Relaxed structures: Fm-3m AgCl(100) on Fd-3m Ge(110)

3 cells of AgCl(100) on 2 of Ge(110), with [011] along [1-10]; the film is strained by +2.8% and −3.0% in the plane and +0.2% along its normal. The learned potential PET-MAD placed the film on the substrate, for up to three pairs of terminations. DFT then relaxed up to 6 Å on each side of the interface, with the rest of the substrate held and the rest of the film rigid, and the same atoms of each slab alone.

The interface (24 Ag, 24 Cl, 44 Ge and 4 H atoms), relaxed in r2SCAN+rVV10:
96
Lattice="4.0008 0 0 0 11.316 0 0 0 57.6" pbc="T T F"
H 0.011 1.942 7.081
H 2.002 5.136 7.077
H 0.011 7.6 7.081
H 2.002 10.794 7.077
Ge 0.004 2.852 8.322
Ge 2.004 4.229 8.322
Ge 0.004 8.509 8.322
Ge 2.004 9.887 8.322
Ge 2.004 0.001 10.294
Ge 0.004 1.418 10.294
Ge 2.004 5.659 10.294
Ge 0.004 7.076 10.294
Ge 0.002 2.829 12.296
Ge 2.003 4.246 12.296
Ge 0.002 8.487 12.296
Ge 2.003 9.904 12.296
Ge 2 0 14.297
Ge 0 1.414 14.297
Ge 2 5.658 14.297
Ge 0 7.073 14.297
Ge 0 2.829 16.297
Ge 2 4.244 16.297
Ge 0 8.487 16.297
Ge 2 9.902 16.297
Ge 2 0 18.298
Ge 0 1.414 18.298
Ge 2 5.658 18.298
Ge 0 7.073 18.298
Ge 0 2.829 20.298
Ge 2 4.244 20.298
Ge 0 8.487 20.298
Ge 2 9.902 20.298
Ge 2 0 22.298
Ge 0 1.414 22.298
Ge 2 5.658 22.298
Ge 0 7.073 22.298
Ge 0 2.837 24.272
Ge 2 4.236 24.286
Ge 4 8.453 24.348
Ge 2 9.901 24.334
Ge 2 0.03 26.331
Ge 0 1.448 26.294
Ge 1.998 5.544 26.342
Ge 3.999 6.989 26.377
Ge 0.005 3.155 28.05
Ge 3.999 8.699 28.148
Ge 1.999 10.086 28.432
Ge 2.007 4.564 28.707
Ag 1.994 1.971 29.601
Cl 0.001 7.784 30.31
Ag 2.005 5.913 30.944
Ag 1.991 10.413 30.922
Cl 3.993 1.046 31.007
Cl 0.006 4.317 31.491
Cl 1.986 10.034 33.449
Ag 3.994 0.688 33.745
Cl 2 6.474 33.744
Ag 3.995 8.194 33.709
Cl 1.996 2.399 33.928
Ag 3.994 4.359 33.975
Cl 3.998 0.606 36.541
Ag 1.997 2.492 36.541
Cl 3.998 4.378 36.541
Ag 1.997 6.264 36.541
Cl 3.998 8.15 36.541
Ag 1.997 10.036 36.541
Ag 3.998 0.606 39.299
Cl 1.997 2.492 39.299
Ag 3.998 4.378 39.299
Cl 1.997 6.264 39.299
Ag 3.998 8.15 39.299
Cl 1.997 10.036 39.299
Cl 3.998 0.606 42.057
Ag 1.997 2.492 42.057
Cl 3.998 4.378 42.057
Ag 1.997 6.264 42.057
Cl 3.998 8.15 42.057
Ag 1.997 10.036 42.057
Ag 3.998 0.606 44.815
Cl 1.997 2.492 44.815
Ag 3.998 4.378 44.815
Cl 1.997 6.264 44.815
Ag 3.998 8.15 44.815
Cl 1.997 10.036 44.815
Cl 0.017 0.622 47.537
Cl 0.017 4.394 47.537
Cl 0.017 8.166 47.537
Ag 2.017 2.504 47.664
Ag 2.017 6.276 47.664
Ag 2.017 10.048 47.664
Ag 0.002 0.617 50.237
Ag 0.002 4.389 50.237
Ag 0.002 8.161 50.237
Cl 2.002 2.508 50.446
Cl 2.002 6.28 50.446
Cl 2.002 10.052 50.446

The strained slab of Fm-3m AgCl(100) alone (24 Ag and 24 Cl atoms), relaxed in r2SCAN+rVV10:
48
Lattice="4.0008 0 0 0 11.316 0 0 0 33.6" pbc="T T F"
Cl 3.623 1.298 7.049
Cl 0.363 8.773 7.047
Cl 3.964 5.044 7.078
Ag 1.883 3.312 7.412
Ag 2.256 7.058 7.4
Ag 1.761 10.908 7.394
Ag 0.035 0.597 9.794
Ag 3.98 4.372 9.815
Ag 0.041 8.147 9.789
Cl 1.939 2.488 9.987
Cl 2.003 6.267 9.981
Cl 2.115 10.041 9.971
Cl 0.025 0.592 12.684
Ag 2.025 2.478 12.684
Cl 0.025 4.364 12.684
Ag 2.025 6.25 12.684
Cl 0.025 8.136 12.684
Ag 2.025 10.022 12.684
Ag 0.025 0.592 15.441
Cl 2.025 2.478 15.441
Ag 0.025 4.364 15.441
Cl 2.025 6.25 15.441
Ag 0.025 8.136 15.441
Cl 2.025 10.022 15.441
Cl 0.025 0.592 18.2
Ag 2.025 2.478 18.2
Cl 0.025 4.364 18.2
Ag 2.025 6.25 18.2
Cl 0.025 8.136 18.2
Ag 2.025 10.022 18.2
Ag 0.025 0.592 20.958
Cl 2.025 2.478 20.958
Ag 0.025 4.364 20.958
Cl 2.025 6.25 20.958
Ag 0.025 8.136 20.958
Cl 2.025 10.022 20.958
Cl 0.044 0.608 23.679
Cl 0.044 4.38 23.679
Cl 0.044 8.152 23.679
Ag 2.045 2.489 23.807
Ag 2.045 6.261 23.807
Ag 2.045 10.033 23.807
Ag 0.029 0.603 26.38
Ag 0.029 4.375 26.38
Ag 0.029 8.147 26.38
Cl 2.03 2.494 26.588
Cl 2.03 6.266 26.588
Cl 2.03 10.038 26.588
